Relaxed point defects in Sb3As3Se16W8 (P3)

Each is one defect in a periodic cell, named by the atoms that it adds and removes. Nearby atoms may have rearranged, and its site needn't be the most stable one. Unless it was free, the lattice is the bulk crystal's, which may come from another functional.

One As vacancy (As8Sb9Se48W24, charge -1), relaxed in r2SCAN+rVV10:
89
Lattice="9.9057 5.719 0 0 11.4381 0 0 0 18.6088" pbc="T T T"
Sb 8.793 7.708 0.648
Sb 5.547 9.587 0.632
Sb 8.74 15.352 0.62
Sb 5.572 5.754 0.654
Sb 2.217 11.38 0.743
Sb 8.893 11.646 0.745
Sb 5.43 13.386 0.702
Sb 2.383 3.814 0.904
Sb 1.874 7.148 0.857
Se 0.015 1.898 4.414
Se 1.65 4.764 4.414
Se 4.951 4.75 4.409
Se 0.001 7.621 4.408
Se 3.315 7.621 4.411
Se 6.609 7.618 4.406
Se 1.648 10.469 4.42
Se 4.953 10.484 4.414
Se 8.255 10.468 4.411
Se 3.306 13.335 4.407
Se 6.617 13.335 4.411
Se 8.257 16.203 4.414
W 0.003 3.805 6.08
W 3.304 3.799 6.076
W 1.658 6.672 6.074
W 4.961 6.66 6.076
W 8.261 6.667 6.078
W 3.308 9.523 6.081
W 6.606 9.523 6.078
W 1.664 12.381 6.08
W 4.958 12.388 6.078
W 8.264 12.376 6.076
W 6.61 15.243 6.076
W 9.904 15.241 6.083
Se 0.009 1.898 7.742
Se 1.655 4.763 7.74
Se 4.955 4.754 7.74
Se 0.005 7.615 7.743
Se 3.31 7.616 7.741
Se 6.607 7.617 7.741
Se 1.654 10.474 7.745
Se 4.957 10.481 7.743
Se 8.257 10.474 7.745
Se 3.308 13.338 7.747
Se 6.613 13.336 7.74
Se 8.254 16.2 7.744
Se 3.297 3.814 11.026
Se 6.601 3.815 11.028
Se 1.65 6.68 11.032
Se 4.946 6.67 11.032
Se 8.252 6.676 11.024
Se 3.297 9.528 11.033
Se 6.593 9.532 11.027
Se 9.901 9.535 11.02
Se 1.653 12.384 11.023
Se 4.954 12.394 11.027
Se 8.256 12.389 11.029
Se 9.899 15.25 11.031
W 0.004 1.911 12.682
W 3.298 1.907 12.689
W 1.641 4.771 12.688
W 4.947 4.763 12.695
W 8.248 4.771 12.693
W 3.3 7.625 12.704
W 6.597 7.626 12.69
W 1.645 10.481 12.695
W 4.943 10.489 12.694
W 8.248 10.479 12.69
W 6.606 13.348 12.691
W 9.903 13.345 12.698
Se 8.264 6.688 14.343
Se 3.286 3.813 14.351
Se 6.602 3.814 14.365
Se 1.647 6.671 14.371
Se 4.955 6.665 14.366
Se 3.298 9.533 14.369
Se 6.591 9.531 14.356
Se 9.904 9.532 14.358
Se 1.651 12.387 14.355
Se 4.957 12.402 14.353
Se 8.256 12.381 14.356
Se 9.895 15.254 14.363
As 7.707 5.833 17.678
As 4.4 3.868 17.823
As 7.864 9.69 17.768
As 4.348 11.463 17.788
As 7.668 13.384 17.828
As 1.183 1.99 17.925
As 4.132 7.571 17.931
As 1.159 9.289 17.937

One Sb vacancy (As9Sb8Se48W24, charge -3), relaxed in r2SCAN+rVV10:
89
Lattice="9.9057 5.719 0 0 11.4381 0 0 0 18.6088" pbc="T T T"
Sb 5.413 9.962 0.366
Sb 2.355 7.77 0.515
Sb 9.266 15.457 0.606
Sb 5.496 5.659 0.728
Sb 8.632 7.735 0.742
Sb 8.996 11.455 0.69
Sb 2.246 3.664 0.772
Sb 5.794 13.42 1.071
Se 6.617 7.618 4.34
Se 1.671 10.467 4.344
Se 4.973 10.471 4.339
Se 3.329 13.323 4.348
Se 8.264 16.187 4.342
Se 0.027 1.886 4.358
Se 4.967 4.729 4.35
Se 1.665 4.76 4.367
Se 0.017 7.601 4.355
Se 3.335 7.604 4.353
Se 8.265 10.462 4.36
Se 6.64 13.324 4.359
W 0.017 3.792 6.028
W 3.319 3.789 6.026
W 4.986 6.648 6.024
W 1.675 6.661 6.03
W 8.264 6.657 6.017
W 0.014 9.513 6.015
W 3.329 9.516 6.018
W 6.613 9.517 6.025
W 1.678 12.368 6.024
W 4.986 12.372 6.026
W 8.275 12.367 6.042
W 6.625 15.228 6.024
Se 0.019 1.88 7.686
Se 4.972 4.74 7.692
Se 1.669 4.751 7.692
Se 0.021 7.613 7.695
Se 3.334 7.61 7.688
Se 6.623 7.61 7.694
Se 1.669 10.462 7.682
Se 4.968 10.468 7.697
Se 8.269 10.458 7.699
Se 3.328 13.323 7.691
Se 6.626 13.331 7.706
Se 8.273 16.188 7.687
Se 1.625 0.941 11.087
Se 3.261 3.8 11.088
Se 6.569 3.799 11.076
Se 1.623 6.669 11.082
Se 4.922 6.66 11.074
Se 8.23 6.674 11.076
Se 3.269 9.53 11.079
Se 6.57 9.528 11.083
Se 9.875 9.53 11.076
Se 4.918 12.389 11.079
Se 8.22 12.38 11.086
Se 9.872 15.244 11.078
W 4.921 4.753 12.743
W 8.214 4.761 12.736
W 3.278 7.626 12.744
W 6.569 7.617 12.741
W 9.883 7.631 12.745
W 4.915 10.489 12.746
W 9.871 13.34 12.746
W 1.609 4.762 12.751
W 1.617 10.47 12.755
W 8.226 10.471 12.753
W 3.275 13.327 12.759
W 6.563 13.335 12.753
Se 1.622 0.937 14.434
Se 3.264 3.806 14.419
Se 6.571 3.806 14.422
Se 1.628 6.68 14.412
Se 4.926 6.655 14.407
Se 8.233 6.674 14.404
Se 3.275 9.531 14.433
Se 6.559 9.524 14.414
Se 9.877 9.523 14.431
Se 4.919 12.379 14.443
Se 8.223 12.376 14.421
Se 9.853 15.245 14.406
As 1.412 9.65 17.471
As 4.612 7.637 17.744
As 7.803 9.668 17.736
As 1.315 5.651 17.844
As 1.031 1.827 17.938
As 7.683 5.749 17.857
As 4.497 3.562 17.965
As 7.874 13.503 18.031
As 2.871 11.479 18.211

One Sb vacancy (As9Sb8Se48W24, charge -1), relaxed in r2SCAN+rVV10:
89
Lattice="9.9057 5.719 0 0 11.4381 0 0 0 18.6088" pbc="T T T"
Sb 2.067 3.857 0.512
Sb 8.824 7.623 0.573
Sb 5.515 9.494 0.587
Sb 2.227 7.723 0.713
Sb 8.849 11.364 0.748
Sb 9.016 15.346 0.743
Sb 5.645 5.531 0.823
Sb 5.068 13.108 0.994
Se 0.009 1.911 4.397
Se 3.295 1.914 4.398
Se 1.65 4.775 4.395
Se 4.942 4.761 4.409
Se 8.25 4.781 4.394
Se 0.002 7.629 4.385
Se 3.315 7.629 4.397
Se 6.604 7.63 4.392
Se 1.651 10.491 4.384
Se 4.951 10.496 4.392
Se 8.249 10.481 4.4
Se 6.616 13.353 4.394
W 0.003 3.818 6.062
W 3.296 3.815 6.07
W 6.607 3.818 6.063
W 1.655 6.68 6.057
W 4.96 6.673 6.065
W 8.258 6.682 6.061
W 0 9.537 6.051
W 3.303 9.539 6.057
W 6.6 9.534 6.062
W 1.654 12.392 6.065
W 4.957 12.402 6.056
W 8.262 12.393 6.06
Se 0.003 1.913 7.728
Se 3.304 1.907 7.73
Se 1.647 4.778 7.73
Se 4.953 4.767 7.732
Se 8.259 4.773 7.724
Se 0.003 7.633 7.721
Se 3.306 7.632 7.724
Se 6.606 7.631 7.73
Se 1.648 10.484 7.723
Se 4.951 10.495 7.724
Se 8.253 10.488 7.726
Se 6.61 13.349 7.724
Se 0.004 3.819 11.039
Se 3.303 3.815 11.043
Se 1.655 6.679 11.036
Se 4.967 6.669 11.03
Se 8.268 6.677 11.041
Se 0.001 9.535 11.045
Se 3.307 9.541 11.03
Se 6.61 9.539 11.039
Se 1.66 12.393 11.042
Se 4.962 12.403 11.04
Se 8.261 12.392 11.047
Se 6.614 15.253 11.044
W 0.012 1.917 12.706
W 1.651 4.773 12.704
W 4.958 4.767 12.703
W 8.259 4.774 12.711
W 0.005 7.63 12.709
W 3.317 7.632 12.688
W 6.61 7.629 12.699
W 1.657 10.484 12.705
W 4.952 10.496 12.698
W 8.261 10.486 12.711
W 3.309 13.347 12.709
W 6.611 13.349 12.711
Se 0.01 3.817 14.379
Se 3.3 3.819 14.373
Se 6.609 3.818 14.379
Se 1.674 6.688 14.357
Se 4.962 6.671 14.361
Se 8.269 6.688 14.37
Se 0.004 9.536 14.379
Se 3.313 9.53 14.368
Se 6.594 9.534 14.362
Se 1.661 12.388 14.372
Se 4.962 12.396 14.378
Se 8.264 12.391 14.382
As 1.059 1.9 17.684
As 0.995 5.941 17.72
As 7.729 9.576 17.711
As 7.729 5.627 17.798
As 4.482 3.622 17.941
As 4.486 7.411 17.92
As 1.621 9.892 17.908
As 3.798 11.217 17.972
As 7.446 13.315 18.177

One W vacancy (As9Sb9Se48W23, charge -4, atomic moments summing to 1.7 μB), loosely relaxed in r2SCAN+rVV10:
89
Lattice="9.9057 5.719 0 0 11.4381 0 0 0 18.6088" pbc="T T T"
Sb 5.505 5.684 0.82
Sb 2.199 7.552 0.827
Sb 5.497 9.483 0.848
Sb 8.823 11.423 0.811
Sb 5.529 13.274 0.84
Sb 8.802 15.182 0.848
Sb 2.215 3.76 0.943
Sb 8.777 7.543 1.025
Sb 2.255 11.354 0.968
Se 3.342 1.939 4.398
Se 1.64 4.753 4.43
Se 4.985 4.772 4.415
Se 0.013 7.584 4.391
Se 3.322 7.573 4.395
Se 6.578 7.673 4.389
Se 1.65 10.406 4.395
Se 8.23 10.482 4.424
Se 6.68 13.399 4.387
Se 0.071 1.897 4.548
Se 8.316 4.851 4.459
Se 4.895 10.554 4.452
W 6.649 3.84 6.075
W 3.324 3.853 6.072
W 1.663 6.655 6.079
W 4.975 6.68 6.078
W 8.208 6.799 6.099
W 3.267 9.435 6.063
W 0.03 9.455 6.067
W 6.57 9.554 6.08
W 9.885 9.572 6.106
W 8.263 12.396 6.075
W 5.019 12.522 6.053
Se 3.288 1.917 7.648
Se 1.663 4.751 7.745
Se 4.985 4.775 7.74
Se 8.319 4.826 7.703
Se 1.654 10.477 7.667
Se 8.215 10.511 7.75
Se 4.885 10.559 7.682
Se 0.011 7.596 7.754
Se 3.31 7.591 7.757
Se 6.555 7.679 7.772
Se 9.86 7.667 7.776
Se 6.65 13.391 7.753
Se 1.645 0.962 10.944
Se 3.292 3.818 10.939
Se 6.599 3.826 10.944
Se 1.644 6.685 10.946
Se 8.251 6.686 10.938
Se 3.289 9.545 10.935
Se 6.591 9.545 10.944
Se 9.898 9.538 10.936
Se 4.942 12.405 10.938
Se 8.248 12.401 10.948
Se 9.901 15.266 10.94
Se 4.945 6.681 10.951
W 3.296 1.919 12.615
W 1.639 4.775 12.618
W 4.942 4.769 12.615
W 8.246 4.783 12.62
W 3.293 7.644 12.616
W 6.601 7.634 12.615
W 9.895 7.639 12.613
W 1.645 10.491 12.617
W 4.936 10.498 12.618
W 8.252 10.492 12.614
W 6.594 13.357 12.615
W 9.898 13.359 12.615
Se 1.644 0.963 14.284
Se 3.289 3.822 14.284
Se 6.597 3.824 14.287
Se 1.645 6.687 14.283
Se 4.948 6.678 14.279
Se 8.251 6.688 14.287
Se 3.293 9.544 14.291
Se 6.593 9.544 14.281
Se 9.899 9.54 14.289
Se 4.947 12.406 14.284
Se 8.249 12.396 14.278
Se 9.895 15.263 14.286
As 1.133 5.617 17.929
As 4.403 7.596 17.916
As 4.39 11.393 17.942
As 7.716 13.316 17.882
As 4.387 3.75 17.969
As 7.731 5.678 17.961
As 7.751 9.43 18.02
As 1.119 9.509 17.98
As 1.073 1.832 18.114

One W vacancy (As9Sb9Se48W23, charge -2), loosely relaxed in r2SCAN+rVV10:
89
Lattice="9.9057 5.719 0 0 11.4381 0 0 0 18.6088" pbc="T T T"
Sb 2.227 3.81 0.815
Sb 5.5 5.737 0.799
Sb 2.199 7.609 0.773
Sb 5.515 9.509 0.799
Sb 8.835 11.446 0.771
Sb 5.519 13.318 0.806
Sb 8.829 15.198 0.832
Sb 8.812 7.607 0.92
Sb 2.238 11.431 0.856
Se 1.647 10.335 4.319
Se 1.631 4.707 4.444
Se 4.976 4.754 4.418
Se 8.285 4.823 4.417
Se 3.323 7.531 4.374
Se 0.011 7.571 4.394
Se 6.602 7.649 4.41
Se 8.225 10.458 4.414
Se 3.383 13.368 4.394
Se 6.695 13.379 4.384
Se 4.865 10.544 4.45
Se 0.125 1.843 4.609
W 3.199 9.405 6.034
W 5.012 12.545 6.043
W 9.891 15.215 6.032
W 3.324 3.832 6.086
W 1.668 6.631 6.069
W 4.967 6.666 6.07
W 8.253 6.731 6.111
W 6.567 9.549 6.075
W 9.848 9.507 6.121
W 8.268 12.373 6.069
W 6.652 15.264 6.071
Se 1.654 10.484 7.601
Se 3.359 1.944 7.694
Se 1.648 4.731 7.741
Se 4.989 4.773 7.735
Se 0.015 7.608 7.72
Se 3.304 7.573 7.745
Se 4.843 10.549 7.652
Se 6.661 13.375 7.747
Se 8.304 16.225 7.722
Se 6.561 7.663 7.75
Se 9.838 7.661 7.832
Se 8.192 10.502 7.756
Se 1.643 0.957 10.978
Se 3.289 3.818 10.979
Se 6.596 3.82 10.982
Se 1.643 6.679 10.982
Se 4.945 6.674 10.983
Se 8.247 6.68 10.98
Se 3.29 9.54 10.974
Se 6.589 9.54 10.981
Se 9.896 9.537 10.98
Se 4.944 12.401 10.977
Se 8.248 12.395 10.983
Se 9.896 15.259 10.979
W 3.293 1.913 12.647
W 4.941 4.767 12.649
W 3.295 7.635 12.647
W 6.595 7.631 12.649
W 9.897 7.633 12.647
W 1.641 10.488 12.648
W 4.937 10.496 12.649
W 8.245 10.487 12.649
W 6.596 13.351 12.649
W 9.896 13.353 12.648
W 1.638 4.773 12.652
W 8.243 4.776 12.651
Se 1.644 0.956 14.314
Se 3.287 3.818 14.315
Se 6.595 3.819 14.319
Se 1.646 6.685 14.313
Se 4.946 6.672 14.312
Se 8.249 6.684 14.317
Se 3.293 9.538 14.318
Se 6.588 9.539 14.314
Se 9.896 9.536 14.32
Se 4.946 12.403 14.314
Se 8.249 12.391 14.312
Se 9.892 15.258 14.315
As 4.432 3.802 17.912
As 1.127 5.69 17.864
As 4.407 7.629 17.874
As 7.748 9.486 17.942
As 1.112 9.554 17.919
As 4.413 11.422 17.901
As 7.71 13.347 17.877
As 1.084 1.896 17.973
As 7.744 5.706 17.97

One W vacancy (As9Sb9Se48W23, charge -3, atomic moments summing to 0.8 μB), relaxed in r2SCAN+rVV10:
89
Lattice="9.9057 5.719 0 0 11.4381 0 0 0 18.6088" pbc="T T T"
Sb 5.51 5.696 0.81
Sb 2.198 7.574 0.802
Sb 5.51 9.493 0.818
Sb 8.826 11.423 0.784
Sb 5.527 13.287 0.821
Sb 2.22 3.774 0.885
Sb 2.253 11.384 0.915
Sb 8.82 15.172 0.85
Sb 8.802 7.575 0.966
Se 3.367 1.957 4.395
Se 1.631 4.735 4.432
Se 4.992 4.777 4.415
Se 8.302 4.845 4.445
Se 0.005 7.562 4.387
Se 3.326 7.551 4.392
Se 6.591 7.666 4.406
Se 1.639 10.359 4.365
Se 8.229 10.465 4.43
Se 6.685 13.39 4.388
Se 4.874 10.556 4.458
Se 0.099 1.868 4.597
W 3.33 3.855 6.071
W 1.663 6.642 6.075
W 4.978 6.679 6.081
W 8.222 6.767 6.112
W 3.226 9.423 6.052
W 0.009 9.452 6.05
W 6.564 9.553 6.084
W 9.879 9.553 6.121
W 8.261 12.38 6.074
W 5.008 12.545 6.054
W 6.653 15.273 6.076
Se 3.308 1.934 7.647
Se 1.638 10.478 7.614
Se 1.661 4.746 7.748
Se 4.992 4.777 7.742
Se 8.315 4.807 7.714
Se 0.006 7.589 7.745
Se 4.856 10.56 7.67
Se 3.306 7.582 7.753
Se 6.557 7.675 7.769
Se 9.835 7.679 7.833
Se 8.205 10.505 7.754
Se 6.656 13.385 7.752
Se 1.645 0.961 10.957
Se 3.292 3.82 10.957
Se 6.598 3.826 10.96
Se 1.643 6.685 10.962
Se 4.945 6.68 10.965
Se 8.25 6.686 10.953
Se 3.289 9.545 10.954
Se 6.59 9.545 10.96
Se 9.898 9.539 10.952
Se 4.943 12.407 10.954
Se 8.248 12.401 10.964
Se 9.899 15.264 10.958
W 3.294 1.918 12.628
W 1.638 4.777 12.632
W 4.942 4.771 12.63
W 8.245 4.781 12.632
W 3.294 7.641 12.63
W 6.599 7.635 12.628
W 9.896 7.639 12.626
W 1.642 10.493 12.631
W 4.937 10.501 12.63
W 8.249 10.491 12.627
W 6.595 13.357 12.629
W 9.897 13.358 12.63
Se 1.643 0.963 14.296
Se 3.288 3.822 14.296
Se 6.597 3.824 14.3
Se 1.645 6.687 14.297
Se 4.948 6.679 14.292
Se 8.25 6.688 14.298
Se 3.293 9.545 14.301
Se 6.591 9.544 14.292
Se 9.898 9.54 14.3
Se 4.946 12.407 14.296
Se 8.248 12.395 14.291
Se 9.894 15.263 14.298
As 4.406 3.766 17.94
As 1.134 5.643 17.899
As 4.408 7.602 17.898
As 4.401 11.402 17.917
As 7.716 13.322 17.876
As 1.085 1.853 18.041
As 7.752 5.679 17.974
As 7.75 9.448 17.968
As 1.116 9.529 17.954

One W vacancy (As9Sb9Se48W23, charge -1, atomic moments summing to 0.9 μB), loosely relaxed in r2SCAN+rVV10:
89
Lattice="9.9057 5.719 0 0 11.4381 0 0 0 18.6088" pbc="T T T"
Sb 2.209 7.612 0.737
Sb 2.234 3.815 0.777
Sb 5.501 5.735 0.78
Sb 5.52 9.52 0.771
Sb 2.252 11.426 0.829
Sb 8.848 11.44 0.761
Sb 5.524 13.315 0.78
Sb 8.844 15.191 0.835
Sb 8.824 7.611 0.898
Se 1.634 10.316 4.297
Se 4.984 4.756 4.411
Se 8.297 4.824 4.437
Se 3.314 7.536 4.376
Se 0.007 7.551 4.393
Se 6.607 7.646 4.409
Se 4.887 10.524 4.416
Se 8.221 10.463 4.412
Se 3.385 13.357 4.381
Se 6.694 13.377 4.386
Se 1.637 4.687 4.472
Se 0.132 1.853 4.628
W 3.227 9.43 6.022
W 0.015 9.47 6.029
W 5.003 12.501 6.011
W 3.366 3.815 6.106
W 1.661 6.633 6.073
W 4.965 6.671 6.068
W 8.235 6.74 6.135
W 6.567 9.549 6.075
W 9.814 9.514 6.129
W 8.261 12.368 6.078
W 6.644 15.264 6.073
Se 1.65 10.517 7.582
Se 3.318 1.95 7.678
Se 1.65 4.72 7.74
Se 5.004 4.789 7.745
Se 0.011 7.599 7.732
Se 3.301 7.591 7.736
Se 4.849 10.545 7.655
Se 6.628 13.367 7.742
Se 8.311 16.217 7.722
Se 6.545 7.669 7.762
Se 8.178 10.505 7.775
Se 9.775 7.686 7.884
Se 1.641 0.958 10.988
Se 3.288 3.819 10.988
Se 6.595 3.821 10.991
Se 1.642 6.681 10.991
Se 4.944 6.676 10.993
Se 8.244 6.68 10.992
Se 3.289 9.542 10.986
Se 6.588 9.541 10.993
Se 9.895 9.54 10.992
Se 4.942 12.402 10.988
Se 8.246 12.396 10.992
Se 9.895 15.261 10.99
W 3.29 1.914 12.654
W 1.637 4.776 12.659
W 4.94 4.768 12.656
W 8.241 4.777 12.66
W 3.294 7.637 12.655
W 6.593 7.633 12.657
W 9.895 7.634 12.656
W 1.639 10.49 12.657
W 4.936 10.497 12.657
W 8.243 10.489 12.657
W 6.594 13.353 12.656
W 9.895 13.354 12.655
Se 1.643 0.956 14.321
Se 3.285 3.819 14.321
Se 6.594 3.82 14.327
Se 1.646 6.688 14.319
Se 4.945 6.672 14.317
Se 8.247 6.685 14.325
Se 3.291 9.54 14.326
Se 6.586 9.54 14.321
Se 9.895 9.538 14.327
Se 4.945 12.405 14.32
Se 8.248 12.393 14.319
Se 9.891 15.258 14.321
As 1.126 5.694 17.836
As 4.425 7.633 17.848
As 4.445 3.8 17.885
As 7.759 9.486 17.924
As 1.111 9.56 17.899
As 4.416 11.426 17.871
As 7.725 13.345 17.873
As 1.094 1.889 17.952
As 7.757 5.697 17.972

One interstitial Se atom (As9Sb9Se49W24, charge -2), loosely relaxed in r2SCAN+rVV10:
91
Lattice="9.9057 5.719 0 0 11.4381 0 0 0 18.6088" pbc="T T T"
Sb 3.5 8.528 0.252
Sb 0.365 10.248 0.327
Sb 0.4 6.608 0.366
Sb 3.534 4.72 0.633
Sb 0.311 2.737 0.684
Sb 6.89 10.292 0.66
Sb 3.547 12.209 0.657
Sb 6.99 14.051 0.703
Sb 6.886 6.415 0.763
Se 4.651 2.748 2.254
Se 2.937 1.705 4.549
Se 1.316 4.566 4.517
Se 7.902 4.569 4.517
Se 2.964 7.432 4.523
Se 6.249 7.444 4.534
Se 9.558 7.419 4.528
Se 1.306 10.296 4.521
Se 4.613 10.299 4.518
Se 7.923 10.3 4.53
Se 9.559 13.148 4.522
Se 4.606 4.61 4.562
Se 6.282 13.137 4.552
W 1.298 0.749 6.214
W 2.961 3.618 6.199
W 6.257 3.619 6.195
W 1.311 6.48 6.186
W 4.61 6.501 6.224
W 7.902 6.479 6.189
W 2.958 9.342 6.185
W 6.269 9.348 6.193
W 9.567 9.333 6.188
W 4.61 12.202 6.193
W 7.929 12.191 6.22
W 9.563 15.054 6.186
Se 7.912 4.572 7.849
Se 4.609 10.294 7.85
Se 2.957 1.711 7.864
Se 1.307 4.574 7.85
Se 4.61 4.575 7.868
Se 2.948 7.444 7.859
Se 6.268 7.447 7.865
Se 9.552 7.429 7.856
Se 1.305 10.28 7.857
Se 7.922 10.283 7.862
Se 6.261 13.151 7.863
Se 9.575 13.156 7.858
Se 1.306 0.754 11.013
Se 2.958 3.613 11.016
Se 1.29 6.466 11.003
Se 4.608 6.467 11.012
Se 7.897 6.472 11.013
Se 2.961 9.321 11.003
Se 6.26 9.337 11.017
Se 9.556 9.321 11.013
Se 4.598 12.191 11.019
Se 7.902 12.19 11.014
Se 6.256 15.041 11.015
Se 9.562 15.059 11.005
W 2.946 1.709 12.682
W 1.297 4.561 12.668
W 4.612 4.566 12.677
W 7.905 4.566 12.669
W 2.946 7.409 12.664
W 6.249 7.43 12.679
W 9.552 7.414 12.675
W 1.317 10.284 12.669
W 4.603 10.281 12.671
W 7.914 10.286 12.679
W 6.252 13.137 12.681
W 9.548 13.153 12.667
Se 2.959 3.626 14.338
Se 1.277 6.468 14.326
Se 4.601 6.473 14.349
Se 7.892 6.465 14.34
Se 2.963 9.3 14.325
Se 6.26 9.344 14.341
Se 9.565 9.313 14.339
Se 4.591 12.186 14.345
Se 6.263 15.04 14.342
Se 9.573 15.068 14.323
Se 1.299 12.186 14.352
Se 7.911 12.194 14.352
As 2.457 10.449 17.34
As 2.555 6.557 17.385
As 9.063 14.128 17.462
As 2.486 2.724 17.779
As 5.833 4.548 17.831
As 9.018 6.598 17.795
As 5.936 8.305 17.762
As 9.086 10.32 17.756
As 5.789 12.2 17.793

One interstitial As atom (As10Sb9Se48W24, charge +1), loosely relaxed in r2SCAN+rVV10:
91
Lattice="9.9057 5.719 0 0 11.4381 0 0 0 18.6088" pbc="T T T"
As 3.775 3.346 0.131
Sb 5.251 9.162 0.396
Sb 1.737 7.723 0.616
Sb 8.341 11.223 0.622
Sb 4.873 5.797 0.653
Sb 1.236 3.767 0.867
Sb 7.805 7.318 0.918
Sb 0.819 11.589 0.866
Sb 7.887 14.932 0.86
Sb 4.967 12.739 1.395
Se 0.175 1.961 4.406
Se 1.839 4.828 4.404
Se 5.14 4.816 4.402
Se 0.178 7.677 4.393
Se 3.49 7.679 4.398
Se 6.778 7.685 4.426
Se 1.84 10.53 4.401
Se 5.138 10.528 4.406
Se 8.438 10.528 4.413
Se 3.463 13.404 4.413
Se 6.795 13.397 4.411
Se 8.439 16.274 4.41
W 0.188 3.865 6.069
W 3.486 3.872 6.069
W 1.834 6.731 6.061
W 5.132 6.722 6.072
W 8.435 6.732 6.078
W 0.184 9.583 6.061
W 3.487 9.581 6.069
W 6.786 9.586 6.082
W 1.824 12.438 6.069
W 5.132 12.444 6.06
W 8.443 12.439 6.068
W 6.79 15.306 6.067
Se 0.183 1.962 7.738
Se 1.835 4.827 7.73
Se 5.138 4.814 7.734
Se 0.182 7.68 7.728
Se 3.481 7.677 7.733
Se 6.779 7.678 7.744
Se 1.831 10.533 7.73
Se 5.13 10.545 7.735
Se 8.443 10.538 7.738
Se 3.48 13.397 7.727
Se 6.785 13.395 7.727
Se 8.439 16.256 7.732
Se 0.166 3.85 10.981
Se 3.466 3.853 10.981
Se 1.819 6.707 10.984
Se 5.121 6.704 10.98
Se 8.421 6.706 10.978
Se 0.157 9.559 10.973
Se 3.468 9.554 10.964
Se 6.774 9.566 10.974
Se 1.814 12.426 10.976
Se 5.122 12.431 10.968
Se 8.424 12.423 10.979
Se 6.772 15.285 10.98
W 0.156 1.945 12.642
W 1.812 4.803 12.648
W 5.124 4.799 12.643
W 0.163 7.658 12.646
W 3.472 7.66 12.647
W 6.772 7.658 12.64
W 1.816 10.502 12.624
W 5.11 10.519 12.623
W 8.42 10.523 12.647
W 3.474 13.38 12.637
W 6.775 13.377 12.64
W 8.419 16.24 12.647
Se 0.164 3.849 14.312
Se 3.469 3.853 14.304
Se 1.82 6.712 14.31
Se 5.13 6.703 14.304
Se 8.42 6.708 14.315
Se 0.17 9.565 14.296
Se 3.468 9.571 14.305
Se 6.753 9.574 14.286
Se 1.814 12.402 14.269
Se 5.127 12.415 14.288
Se 8.419 12.427 14.319
Se 6.773 15.277 14.312
As 3.164 1.83 16.886
As 0.72 1.981 17.51
As 3.823 7.512 17.499
As 7.546 9.193 17.633
As 7.037 5.403 17.808
As 0.666 5.753 17.77
As 0.128 9.505 17.937
As 6.731 13.032 17.992
As 3.39 11.287 18.41

One interstitial As atom (As10Sb9Se48W24, charge -1), loosely relaxed in r2SCAN+rVV10:
91
Lattice="9.9057 5.719 0 0 11.4381 0 0 0 18.6088" pbc="T T T"
Sb 8.71 15.608 0.372
Sb 8.681 8.141 0.6
Sb 5.435 5.679 0.736
Sb 1.721 7.866 0.671
Sb 1.652 11.992 0.758
Sb 8.077 11.951 0.758
Sb 5.031 9.442 0.972
Sb 4.794 13.589 1.268
As 2.498 3.369 1.719
Se 0.085 1.844 4.462
Se 1.717 4.723 4.493
Se 5.023 4.688 4.47
Se 0.076 7.553 4.465
Se 3.38 7.554 4.456
Se 6.685 7.556 4.451
Se 1.732 10.415 4.455
Se 5.034 10.443 4.476
Se 8.34 10.416 4.463
Se 3.379 13.277 4.495
Se 6.695 13.276 4.48
Se 8.33 16.138 4.453
W 0.08 3.744 6.141
W 3.371 3.755 6.142
W 1.729 6.616 6.145
W 5.036 6.601 6.122
W 8.337 6.605 6.121
W 0.078 9.464 6.121
W 3.386 9.465 6.123
W 6.683 9.463 6.123
W 1.726 12.317 6.134
W 8.341 12.32 6.139
W 6.687 15.184 6.134
W 5.041 12.331 6.151
Se 0.078 1.832 7.796
Se 1.724 4.707 7.811
Se 5.033 4.701 7.797
Se 0.078 7.567 7.8
Se 3.393 7.562 7.792
Se 6.685 7.555 7.784
Se 1.731 10.408 7.788
Se 5.034 10.414 7.796
Se 8.329 10.41 7.797
Se 3.374 13.278 7.803
Se 6.693 13.282 7.805
Se 8.338 16.14 7.788
Se 0.099 3.705 11.024
Se 3.394 3.704 11.025
Se 1.751 6.568 11.033
Se 5.046 6.567 11.025
Se 8.357 6.571 11.018
Se 0.098 9.416 11.021
Se 3.399 9.422 11.034
Se 6.692 9.42 11.026
Se 1.752 12.276 11.026
Se 5.052 12.28 11.028
Se 8.351 12.281 11.023
Se 6.697 15.142 11.018
W 0.104 1.799 12.688
W 1.746 4.66 12.691
W 5.046 4.66 12.682
W 0.092 7.512 12.693
W 3.403 7.518 12.699
W 6.7 7.511 12.687
W 1.744 10.367 12.692
W 5.047 10.378 12.697
W 8.346 10.372 12.681
W 3.404 13.233 12.687
W 6.701 13.235 12.69
W 8.352 16.098 12.672
Se 3.401 3.702 14.349
Se 8.364 6.563 14.342
Se 0.081 9.419 14.348
Se 1.759 12.272 14.35
Se 6.706 15.154 14.337
Se 0.091 3.709 14.354
Se 1.753 6.565 14.364
Se 5.056 6.556 14.362
Se 3.399 9.424 14.37
Se 6.7 9.412 14.351
Se 5.055 12.286 14.368
Se 8.346 12.267 14.351
As 0.666 2.059 17.358
As 7.534 13.785 17.459
As 5.226 3.504 17.688
As 0.292 6.235 17.726
As 1.06 9.858 17.655
As 7.485 6.235 17.784
Sb 2.153 4.22 17.882
As 4.043 7.538 17.935
As 7.06 9.936 17.971
As 4.034 11.556 18.27
